Relaxed structures from a DFT study of Zn on Ga's site at the As core of the 90° Shockley partial in GaAs (F-43m)

They can include metastable forms and reference structures, such as a clean host or a free molecule. Learned potentials proposed many of the starting structures, and made any amorphous part.

The defect in the dipole's cell (As288Ga287Zn, charge -1), relaxed in r2SCAN:
576
Lattice="19.6274 -19.6999 0.0151 21.968 19.6999 -0.0305 0 0 16.0337" pbc="T T T"
Ga 22.727 -15.996 0.013
As 22.626 -13.547 0.008
As 10.977 -10.25 0.024
As 27.198 -6.993 -0.003
Ga 29.499 -6.205 0.018
Ga 8.598 -6.115 0.017
As 8.505 -3.659 0.016
As 22.762 -3.698 -0.002
As 29.559 -3.745 0.012
Ga 3.809 -2.863 0.014
Ga 18.195 -2.865 0
As 18.535 -0.419 0.003
Ga 1.104 0.421 0.021
As 35.446 2.83 0.003
As 21.142 2.873 -0.003
Ga 23.471 3.709 -0.006
Ga 37.759 3.718 -0.014
Ga 16.642 3.751 -0.001
As 30.6 6.107 0.031
As 16.71 6.187 0.005
As 23.581 6.165 -0.002
Ga 19.003 6.992 -0.002
Ga 25.91 6.979 0.002
Ga 32.938 6.961 -0.001
As 12.133 9.408 -0.014
As 19.022 9.439 0.002
As 25.946 9.439 -0.001
Ga 14.427 10.203 0.025
Ga 21.318 10.267 -0.007
Ga 28.272 10.263 0.011
As 21.279 12.722 -0.01
As 28.247 12.727 -0.006
Ga 16.684 13.465 -0.01
Ga 23.582 13.547 -0.013
As 23.471 16.001 -0.022
Ga 18.846 16.803 -0.021
As 3.446 -0.414 0.077
Ga 7.91 0.397 0.057
Ga 30.584 3.621 0.086
As 14.401 12.643 0.068
Ga 31.868 -3.017 0.215
Ga 13.892 0.615 0.268
As 32.426 -0.627 0.724
Ga 11.647 0.606 1.301
As 34.72 -0.614 1.742
Ga 12.185 -6.052 1.942
As 12.245 -3.569 1.851
As 28.788 -0.476 1.948
Ga 24.325 0.425 1.932
As 10.972 2.927 1.893
Ga 8.705 7.006 1.945
As 16.984 -16.812 2.01
Ga 19.292 -15.978 2.014
As 19.174 -13.529 2.009
As 26.049 -13.51 1.988
Ga 14.478 -12.74 2.013
Ga 21.484 -12.714 2.008
As 14.471 -10.259 2.008
As 21.44 -10.261 2.01
As 28.31 -10.262 1.989
Ga 30.616 -9.512 2.002
Ga 9.817 -9.387 2.031
Ga 16.814 -9.437 2.005
Ga 23.742 -9.441 2.005
As 30.604 -7.083 2.007
As 16.846 -6.967 2.016
As 23.766 -6.986 2.002
As 9.831 -6.896 2.016
Ga 19.187 -6.161 2.002
Ga 26.069 -6.181 2
As 5.024 -3.669 2.026
As 19.308 -3.695 2.015
As 26.163 -3.721 1.997
Ga 35.102 -3.033 2.008
Ga 21.644 -2.863 1.999
Ga 28.465 -2.935 2.012
Ga 14.691 -2.813 1.977
As 21.973 -0.411 1.984
Ga 17.503 0.413 2.032
Ga 39.271 0.437 1.971
As 4.241 2.866 2
As 17.717 2.871 2.005
As 24.635 2.873 1.987
Ga 34.156 3.579 2.008
Ga 20.019 3.7 2.004
Ga 27.006 3.671 1.998
Ga 6.495 3.75 1.96
Ga 13.213 3.817 1.968
As 27.086 6.141 2.001
As 34.103 6.078 1.995
As 13.271 6.236 2
As 20.127 6.156 2.003
Ga 29.435 6.947 2.041
Ga 15.574 6.984 2.009
Ga 22.434 6.989 2.002
As 15.581 9.42 2.024
As 22.47 9.448 2.001
As 29.461 9.434 2.015
Ga 17.869 10.242 2.007
Ga 24.785 10.274 2.001
As 17.83 12.689 2.006
As 24.76 12.735 1.995
Ga 20.114 13.526 1.996
Ga 27.079 13.571 2.001
As 20.003 15.98 1.983
Ga 22.283 16.82 1.98
As 21.956 19.276 1.985
Ga 32.887 -6.304 2.115
Ga 7.348 -2.793 2.063
As 15.214 -0.4 2.06
Ga 4.649 0.422 2.066
As 31.707 2.773 2.138
As 32.852 -3.872 2.239
As 7.032 -0.341 2.202
Ga 31.031 0.398 2.453
As 11.758 -0.363 3.632
Ga 11.197 -2.752 3.912
As 38.074 -0.426 3.914
Ga 27.643 0.405 3.903
Ga 35.692 0.419 3.88
Ga 9.861 3.797 3.923
As 9.849 6.229 3.941
As 20.441 -16.822 4.018
Ga 22.736 -15.995 4.021
As 15.68 -13.539 4.015
As 22.622 -13.547 4.014
Ga 18.008 -12.715 4.014
Ga 24.913 -12.725 4.007
As 10.983 -10.259 4.026
As 17.975 -10.257 4.013
As 24.868 -10.279 4.007
Ga 27.161 -9.484 3.997
Ga 13.312 -9.388 4.005
Ga 20.299 -9.446 4.011
As 20.327 -6.986 4.01
As 27.156 -7.048 4.005
As 13.329 -6.899 3.983
Ga 29.463 -6.338 4.011
Ga 22.641 -6.162 4.007
Ga 15.691 -6.114 4.02
Ga 8.676 -6 4.027
As 29.458 -3.921 4.001
As 36.234 -3.766 4.031
As 22.759 -3.702 4.003
As 15.782 -3.646 4.03
As 8.701 -3.494 4.031
Ga 3.784 -2.877 4.019
Ga 18.167 -2.853 4.017
Ga 25.071 -2.88 3.998
As 3.442 -0.424 4.017
As 25.346 -0.424 3.973
Ga 1.126 0.425 3.995
Ga 14.057 0.393 4.046
Ga 20.873 0.419 4.022
As 28.147 2.829 4.025
As 14.287 2.868 3.956
As 21.154 2.872 4.003
As 35.417 2.861 3.996
As 7.577 2.994 3.988
Ga 16.58 3.685 4.001
Ga 23.484 3.704 3.995
Ga 37.758 3.705 3.978
As 16.68 6.14 4.011
As 23.594 6.166 4
Ga 32.942 6.948 4.008
Ga 12.138 7.014 4.002
Ga 18.979 6.963 4.006
Ga 25.924 6.99 4.002
As 12.132 9.442 4.009
As 19.009 9.415 4.007
As 25.967 9.46 4.001
Ga 14.439 10.193 4.038
Ga 21.306 10.253 4.005
Ga 28.299 10.304 4.01
As 21.269 12.708 4
As 28.306 12.787 3.999
Ga 16.685 13.483 4.019
Ga 23.571 13.535 3.996
As 23.454 15.988 3.987
Ga 18.849 16.822 3.98
As 18.526 -0.407 4.075
Ga 30.568 3.614 4.133
As 30.596 6.1 4.073
As 14.421 12.623 4.078
Ga 31.666 -3.045 4.243
Ga 8.072 0.605 4.289
As 31.152 -0.639 4.77
Ga 10.311 0.595 5.327
As 28.849 -0.624 5.762
As 34.775 -0.478 5.927
Ga 39.249 0.425 5.929
As 10.942 2.919 5.906
As 16.961 -16.82 6.017
Ga 19.277 -15.99 6.021
As 19.164 -13.537 6.025
As 26.047 -13.508 6.025
Ga 14.514 -12.698 6.021
Ga 21.477 -12.723 6.021
As 21.432 -10.269 6.016
As 28.313 -10.264 6
As 14.489 -10.232 6.007
Ga 23.734 -9.452 6.011
Ga 30.611 -9.487 6.029
Ga 9.817 -9.392 6.029
Ga 16.829 -9.428 6.024
As 30.602 -7.056 6.039
As 16.859 -6.967 6.012
As 23.752 -6.999 6.016
As 9.83 -6.901 6.028
Ga 19.197 -6.16 6.022
Ga 26.055 -6.21 6.012
Ga 12.182 -6.054 6.008
As 26.124 -3.76 6.012
As 4.999 -3.699 6.015
As 19.318 -3.7 6.01
As 12.232 -3.566 6.005
Ga 28.421 -3.029 5.986
Ga 21.653 -2.869 6.011
Ga 35.076 -2.942 6.018
Ga 7.308 -2.812 6.014
As 21.988 -0.419 6.017
Ga 24.304 0.437 5.998
As 4.237 2.871 6.012
As 17.696 2.867 6.01
As 24.619 2.883 6.008
Ga 13.232 3.71 5.97
Ga 20.012 3.689 6.004
Ga 26.974 3.7 6.002
Ga 34.235 3.694 6.038
Ga 6.501 3.753 6.017
As 20.122 6.149 6.009
As 13.257 6.16 5.991
As 27.075 6.161 6.013
As 34.156 6.156 6.011
Ga 8.71 6.997 5.962
Ga 15.553 6.958 6.017
Ga 22.432 6.978 6.004
Ga 29.419 6.975 6.048
As 15.574 9.401 6.039
As 22.467 9.436 6.006
As 29.455 9.452 6.021
Ga 17.866 10.222 6.012
Ga 24.782 10.26 6.005
As 17.837 12.668 6.01
As 24.75 12.718 5.999
Ga 20.114 13.532 6.002
Ga 27.067 13.548 5.997
As 20.003 15.99 5.989
Ga 22.286 16.83 5.99
As 21.974 19.288 5.965
Ga 32.895 -6.292 6.092
Ga 14.647 -2.785 6.057
As 6.751 -0.404 6.095
Ga 4.471 0.412 6.054
Ga 17.327 0.421 6.07
As 32.865 -3.857 6.172
As 14.934 -0.333 6.197
As 31.907 2.826 6.152
Ga 32.548 0.444 6.459
As 10.2 -0.39 7.637
Ga 10.819 -2.777 7.914
As 25.505 -0.423 7.939
Ga 27.894 0.417 7.898
Ga 35.928 0.395 7.883
Ga 9.874 3.768 7.925
As 20.432 -16.822 8.029
Ga 22.727 -15.996 8.023
As 15.684 -13.527 8.029
As 22.627 -13.547 8.022
Ga 18.011 -12.701 8.037
Ga 24.905 -12.68 8.014
As 10.977 -10.25 8.036
As 17.977 -10.244 8.035
As 24.886 -10.238 8.015
Ga 20.316 -9.453 8.042
Ga 13.314 -9.417 8.015
Ga 27.183 -9.443 8.002
As 20.322 -6.984 8.033
As 27.198 -6.993 8.018
As 13.36 -6.943 7.99
Ga 22.637 -6.164 8.028
Ga 29.499 -6.205 8.036
Ga 8.598 -6.115 8.034
Ga 15.716 -6.147 8.027
As 36.225 -3.793 8.005
As 8.505 -3.659 8.034
As 15.836 -3.687 8.011
As 22.762 -3.697 8.02
As 29.559 -3.745 8.029
Ga 3.809 -2.863 8.031
Ga 18.194 -2.865 8.017
Ga 25.078 -2.868 8.012
As 18.535 -0.419 8.014
As 38.224 -0.433 7.966
Ga 1.104 0.421 8.039
Ga 20.855 0.423 8
As 35.446 2.83 8.021
As 7.631 2.877 8
As 21.142 2.873 8.012
As 28.183 2.857 7.983
As 14.361 2.999 8.007
Ga 23.471 3.71 8.01
Ga 37.76 3.718 8.006
Ga 16.642 3.751 8.016
As 30.6 6.107 8.047
As 9.841 6.202 7.962
As 16.71 6.187 8.022
As 23.581 6.165 8.014
Ga 12.137 6.976 7.992
Ga 19.003 6.992 8.015
Ga 25.91 6.979 8.018
Ga 32.938 6.961 8.016
As 12.132 9.408 8.004
As 19.022 9.439 8.02
As 25.945 9.44 8.015
Ga 14.427 10.203 8.043
Ga 21.318 10.267 8.011
Ga 28.272 10.263 8.027
As 21.279 12.722 8.007
As 28.247 12.727 8.011
Ga 16.684 13.465 8.007
Ga 23.582 13.547 8.005
As 23.471 16.001 7.995
Ga 18.846 16.803 7.997
As 3.446 -0.414 8.095
Ga 7.91 0.397 8.075
Ga 30.584 3.622 8.102
As 14.401 12.643 8.085
Ga 31.867 -3.017 8.232
Ga 13.892 0.615 8.286
As 32.426 -0.627 8.74
Ga 11.647 0.606 9.319
As 34.72 -0.616 9.758
As 12.246 -3.57 9.868
Ga 24.325 0.427 9.949
As 10.971 2.928 9.911
As 16.984 -16.811 10.029
Ga 19.29 -15.968 10.033
As 19.176 -13.521 10.037
As 26.043 -13.506 10.006
Ga 14.472 -12.74 10.035
Ga 21.485 -12.684 10.014
As 14.461 -10.261 10.021
As 21.43 -10.255 10.042
As 28.303 -10.26 10.006
Ga 23.714 -9.453 10.012
Ga 30.61 -9.512 10.018
Ga 9.818 -9.387 10.046
As 30.602 -7.084 10.025
As 16.853 -6.973 10.038
As 23.761 -6.991 10.03
As 9.831 -6.896 10.033
Ga 26.059 -6.183 10.019
Ga 12.186 -6.053 9.961
As 5.024 -3.668 10.043
As 19.306 -3.686 10.028
As 26.163 -3.722 10.016
Ga 35.102 -3.035 10.024
Ga 21.641 -2.858 10.021
Ga 28.464 -2.936 10.029
Ga 14.693 -2.813 9.997
As 28.788 -0.476 9.965
As 21.973 -0.408 10
Ga 17.504 0.412 10.047
Ga 39.271 0.438 9.988
As 4.237 2.873 10.017
As 17.718 2.87 10.02
As 24.636 2.875 10.003
Ga 34.154 3.577 10.025
Ga 20.019 3.7 10.02
Ga 27.007 3.672 10.014
Ga 6.491 3.755 9.976
Ga 13.213 3.817 9.985
As 27.087 6.142 10.017
As 34.099 6.076 10.011
As 13.27 6.236 10.018
As 20.127 6.156 10.019
Ga 8.699 7.008 9.961
Ga 15.573 6.984 10.027
Ga 22.434 6.99 10.019
As 15.58 9.42 10.042
As 22.471 9.448 10.018
As 29.461 9.434 10.031
Ga 17.868 10.241 10.025
Ga 24.785 10.275 10.018
As 17.829 12.689 10.024
As 24.76 12.735 10.012
Ga 20.114 13.527 10.013
Ga 27.08 13.572 10.018
As 20.002 15.98 10
Ga 22.282 16.821 9.998
As 21.956 19.276 10.003
Ga 16.807 -9.45 10.059
Ga 32.885 -6.305 10.132
Ga 19.198 -6.152 10.058
Ga 7.347 -2.791 10.081
As 15.215 -0.4 10.076
Ga 4.647 0.427 10.082
Ga 29.435 6.947 10.058
As 7.031 -0.339 10.219
As 31.705 2.772 10.155
As 32.851 -3.873 10.256
Ga 31.03 0.398 10.469
As 11.759 -0.363 11.649
Ga 11.198 -2.752 11.929
As 38.073 -0.427 11.931
Ga 27.644 0.407 11.92
Ga 35.689 0.416 11.897
Ga 9.858 3.799 11.94
As 20.44 -16.818 12.034
Ga 22.731 -15.98 12.038
As 15.673 -13.547 12.032
As 22.61 -13.536 12.03
Ga 17.988 -12.686 12.031
Ga 24.9 -12.717 12.024
As 10.979 -10.26 12.043
As 17.987 -10.252 12.029
As 24.854 -10.273 12.024
Ga 27.146 -9.485 12.014
Ga 13.307 -9.391 12.022
Zn 20.288 -9.442 12.029
As 20.332 -7.004 12.026
As 27.153 -7.049 12.022
As 13.33 -6.9 12
Ga 29.459 -6.339 12.028
Ga 22.608 -6.153 12.023
Ga 15.696 -6.118 12.037
Ga 8.677 -6 12.044
As 29.457 -3.922 12.017
As 36.234 -3.767 12.048
As 22.765 -3.694 12.019
As 15.785 -3.647 12.047
As 8.702 -3.493 12.047
Ga 3.784 -2.874 12.035
Ga 25.071 -2.874 12.015
Ga 18.169 -2.849 12.034
As 3.441 -0.42 12.034
As 25.348 -0.419 11.99
Ga 1.125 0.43 12.012
Ga 20.874 0.421 12.039
As 28.147 2.831 12.041
As 14.287 2.868 11.973
As 21.155 2.874 12.02
As 35.412 2.856 12.012
As 7.574 2.997 12.006
Ga 16.581 3.683 12.018
Ga 23.485 3.705 12.012
Ga 37.751 3.703 11.995
As 16.681 6.139 12.028
As 9.845 6.231 11.958
As 23.595 6.167 12.017
Ga 32.94 6.947 12.025
Ga 12.134 7.014 12.019
Ga 18.979 6.962 12.022
Ga 25.925 6.991 12.018
As 12.127 9.442 12.026
As 19.01 9.415 12.023
As 25.968 9.46 12.018
Ga 21.306 10.253 12.022
Ga 28.3 10.304 12.027
As 21.27 12.709 12.017
As 28.307 12.788 12.016
Ga 16.684 13.482 12.035
Ga 23.571 13.536 12.013
As 23.454 15.989 12.003
Ga 18.848 16.822 11.997
As 18.526 -0.403 12.091
Ga 14.058 0.393 12.063
Ga 30.567 3.614 12.149
As 30.594 6.1 12.09
Ga 14.435 10.193 12.054
As 14.419 12.622 12.095
Ga 31.665 -3.046 12.259
Ga 8.071 0.608 12.305
As 31.152 -0.64 12.787
Ga 10.31 0.596 13.342
As 28.849 -0.624 13.778
As 34.774 -0.48 13.945
Ga 39.249 0.426 13.945
As 10.941 2.92 13.921
As 16.961 -16.82 14.032
Ga 19.275 -15.98 14.036
As 19.167 -13.53 14.03
As 26.041 -13.504 14.04
Ga 14.509 -12.698 14.033
Ga 21.478 -12.693 14.048
As 21.422 -10.264 14.016
As 28.306 -10.262 14.017
As 14.479 -10.233 14.027
Ga 23.706 -9.463 14.037
Ga 30.605 -9.487 14.046
Ga 9.818 -9.392 14.047
Ga 16.822 -9.441 14.004
As 16.868 -6.973 14.024
As 23.747 -7.004 14.021
As 9.831 -6.901 14.045
Ga 19.209 -6.151 14
Ga 26.045 -6.212 14.026
Ga 12.182 -6.055 14.023
As 26.124 -3.761 14.026
As 4.999 -3.698 14.031
As 19.316 -3.692 14.031
As 12.233 -3.567 14.022
Ga 28.42 -3.03 14.002
Ga 21.651 -2.865 14.023
Ga 35.075 -2.943 14.035
Ga 7.308 -2.81 14.03
As 21.989 -0.415 14.035
Ga 24.304 0.439 14.014
As 4.233 2.878 14.029
As 17.697 2.866 14.028
As 24.619 2.885 14.026
Ga 13.232 3.71 13.986
Ga 20.013 3.688 14.021
Ga 26.974 3.701 14.019
Ga 6.498 3.757 14.035
As 20.122 6.149 14.026
As 13.257 6.16 14.007
As 27.076 6.162 14.031
As 34.153 6.154 14.029
Ga 8.704 6.999 13.979
Ga 15.553 6.957 14.033
Ga 22.433 6.978 14.021
As 22.468 9.437 14.023
As 29.455 9.452 14.04
Ga 17.866 10.221 14.028
Ga 24.782 10.26 14.021
As 17.837 12.668 14.027
As 24.75 12.718 14.016
Ga 20.114 13.532 14.019
Ga 27.067 13.549 14.014
As 20.003 15.99 14.006
Ga 22.286 16.831 14.006
As 21.974 19.289 13.981
As 30.6 -7.056 14.055
Ga 32.894 -6.293 14.109
Ga 14.649 -2.785 14.072
As 6.75 -0.402 14.111
Ga 4.47 0.417 14.071
Ga 17.328 0.419 14.088
Ga 34.233 3.693 14.054
Ga 29.419 6.975 14.066
As 15.573 9.4 14.054
As 32.864 -3.858 14.189
As 14.935 -0.333 14.214
As 31.905 2.825 14.169
Ga 32.547 0.443 14.476
As 10.2 -0.39 15.653
Ga 10.819 -2.777 15.929
Ga 27.895 0.417 15.914
Ga 35.928 0.395 15.9
Ga 9.874 3.768 15.941
As 20.432 -16.822 16.041
As 15.684 -13.526 16.041
Ga 18.011 -12.701 16.036
Ga 24.905 -12.68 16.035
As 17.977 -10.244 16.031
As 24.885 -10.238 16.034
Ga 20.316 -9.453 16.02
Ga 13.314 -9.417 16.031
Ga 27.183 -9.443 16.025
As 20.322 -6.984 16.029
As 13.36 -6.944 16.007
Ga 22.637 -6.164 16.027
Ga 15.716 -6.147 16.024
As 36.225 -3.793 16.022
As 15.836 -3.687 16.028
Ga 25.079 -2.868 16.025
As 25.505 -0.423 15.955
As 38.224 -0.433 15.982
Ga 20.855 0.423 16.018
As 7.631 2.877 16.014
As 28.183 2.857 16
As 14.361 2.999 16.023
As 9.841 6.202 15.977
Ga 12.137 6.976 16.008
